Relaxed structures from a DFT study of the aqueous cleavage of the Si-Si bond of Si(SiH3)F2-SiH3 (a cluster model of silicon) by NH3; 3 further explicit waters

They can include metastable forms and fragments. Learned potentials proposed many of the starting structures.

The reactants' complex (2 F, 15 H, 1 N, 3 O and 3 Si atoms, singlet), relaxed in B3LYP-D4 in a continuum of water:
24
pbc="F F F"
F 2.357 1.041 0.687
Si 0.708 1.041 0.773
F 0.366 1.248 -0.809
Si 0.15 -1.105 1.553
Si 0.146 2.961 2.006
N 2.233 -1.62 -1.484
O -2.555 -0.435 -1.395
O -1.904 1.101 0.737
O -0.308 -1.461 -2.532
H 1.38 -1.909 1.786
H -0.564 -0.954 2.847
H -0.72 -1.825 0.595
H -0.762 2.587 3.118
H 1.366 3.588 2.583
H -0.527 3.95 1.127
H 2.655 -0.739 -1.181
H 2.815 -1.966 -2.251
H 2.355 -2.282 -0.713
H -1.723 -0.803 -1.792
H -2.968 0.079 -2.106
H -2.446 0.814 1.486
H -2.193 0.544 -0.034
H -0.467 -2.345 -2.895
H 0.604 -1.512 -2.105

The products' complex (2 F, 15 H, 1 N, 3 O and 3 Si atoms, singlet), relaxed in B3LYP-D4 in a continuum of water:
24
pbc="F F F"
F 2.534 1.292 1.437
Si 1.28 0.703 0.548
F 0.154 1.37 1.684
Si 0.351 2.08 -1.117
Si -1.145 -1.78 -1.74
N 2.685 -0.021 -0.68
O -1.322 -1.6 2.283
O -2.552 0.812 1.707
O 0.862 -0.866 0.824
H 0.547 3.509 -0.743
H 0.944 1.878 -2.466
H -1.113 1.838 -1.215
H -0.651 -3.003 -1.063
H -1.997 -2.173 -2.891
H 0.002 -0.986 -2.244
H 3.299 -0.682 -0.192
H 2.274 -0.531 -1.469
H 3.29 0.705 -1.076
H 0.086 -1.065 1.406
H -1.173 -1.637 3.24
H -2.87 0.759 0.792
H -1.644 1.17 1.632
H -1.949 -0.965 -0.8
H -1.892 -0.807 2.143

An intermediate (2 F, 15 H, 1 N, 3 O and 3 Si atoms, singlet), relaxed in B3LYP-D4 in a continuum of water:
24
pbc="F F F"
F 0.359 -1.486 -0.958
Si 1.51 -0.242 -0.241
F 2.585 0.916 0.467
Si 3.236 -1.601 -1.092
Si 0.399 1.369 -1.556
N -2.811 0.877 0.917
O -0.5 1.519 2.382
O 0.884 -0.587 1.303
O -2.259 -1.566 -0.353
H 4.615 -1.115 -0.796
H 3.137 -2.987 -0.548
H 3.132 -1.722 -2.575
H 0.786 1.222 -2.991
H 0.696 2.78 -1.177
H -1.083 1.207 -1.508
H -3.011 1.573 0.19
H -1.302 -1.576 -0.587
H -2.621 -0.051 0.464
H 0.078 0.79 2.048
H -2.39 -2.345 0.208
H 0.218 -1.292 1.299
H -0.064 2.337 2.098
H -3.623 0.802 1.538
H -1.97 1.179 1.468

An intermediate (2 F, 15 H, 1 N, 3 O and 3 Si atoms, singlet), relaxed in B3LYP-D4 in a continuum of water:
24
pbc="F F F"
F -1.623 1.73 -0.643
Si -0.606 0.346 -0.61
F 0.104 -1.204 -0.278
Si 1.26 1.608 0.206
Si 0.087 0.39 -2.908
N -2.243 -0.684 -1.024
O 1.936 -2.153 1.492
O 0.35 -0.672 3.15
O -1.316 0.159 1.298
H 1.631 2.678 -0.775
H 1.041 2.325 1.502
H 2.511 0.809 0.398
H -0.133 1.714 -3.569
H -0.555 -0.618 -3.813
H 1.558 0.135 -3.017
H -2.797 -0.884 -0.186
H -2.025 -1.587 -1.456
H -2.856 -0.179 -1.671
H 1.384 -1.839 0.745
H 2.812 -1.77 1.333
H 0.844 0.066 3.539
H 1.023 -1.206 2.657
H -1.718 0.983 1.618
H -0.67 -0.147 2.014

An intermediate (2 F, 15 H, 1 N, 3 O and 3 Si atoms, singlet), relaxed in B3LYP-D4 in a continuum of water:
24
pbc="F F F"
F 1.766 2.281 -0.027
Si 0.571 1.59 -0.897
F 0.832 1.242 -2.47
Si -1.506 1.119 0.092
Si -1.192 -2.997 1.294
N 0.104 3.404 -1.498
O 0.281 -2.12 -1.516
O 1.603 -0.675 1.992
O 1.297 -0.035 -0.494
H -2.376 2.322 0.137
H -2.17 0.063 -0.711
H -1.278 0.616 1.468
H -0.481 -2.32 2.477
H -1.314 -4.367 1.958
H -2.587 -2.491 1.649
H -0.698 3.412 -2.14
H -0.137 4.028 -0.718
H 0.881 3.853 -1.999
H -0.206 -2.496 -0.703
H 0.945 -2.79 -1.745
H 2.415 -1.18 2.156
H 0.872 -1.305 2.167
H 1.458 -0.27 0.485
H 0.919 -0.886 -0.956

A reactant or product on its own (2 F, 5 H, 1 N and 2 Si atoms, singlet), relaxed in B3LYP-D4 in a continuum of water:
10
pbc="F F F"
N 1.74 0.489 0.091
Si 0.088 0.799 0.059
F -0.353 1.813 -1.137
F -0.269 1.704 1.358
Si -1.24 -1.121 -0.049
H 2.135 -0.328 -0.373
H 2.444 1.204 0.273
H -2.658 -0.721 -0.226
H -0.802 -1.946 -1.203
H -1.085 -1.894 1.207
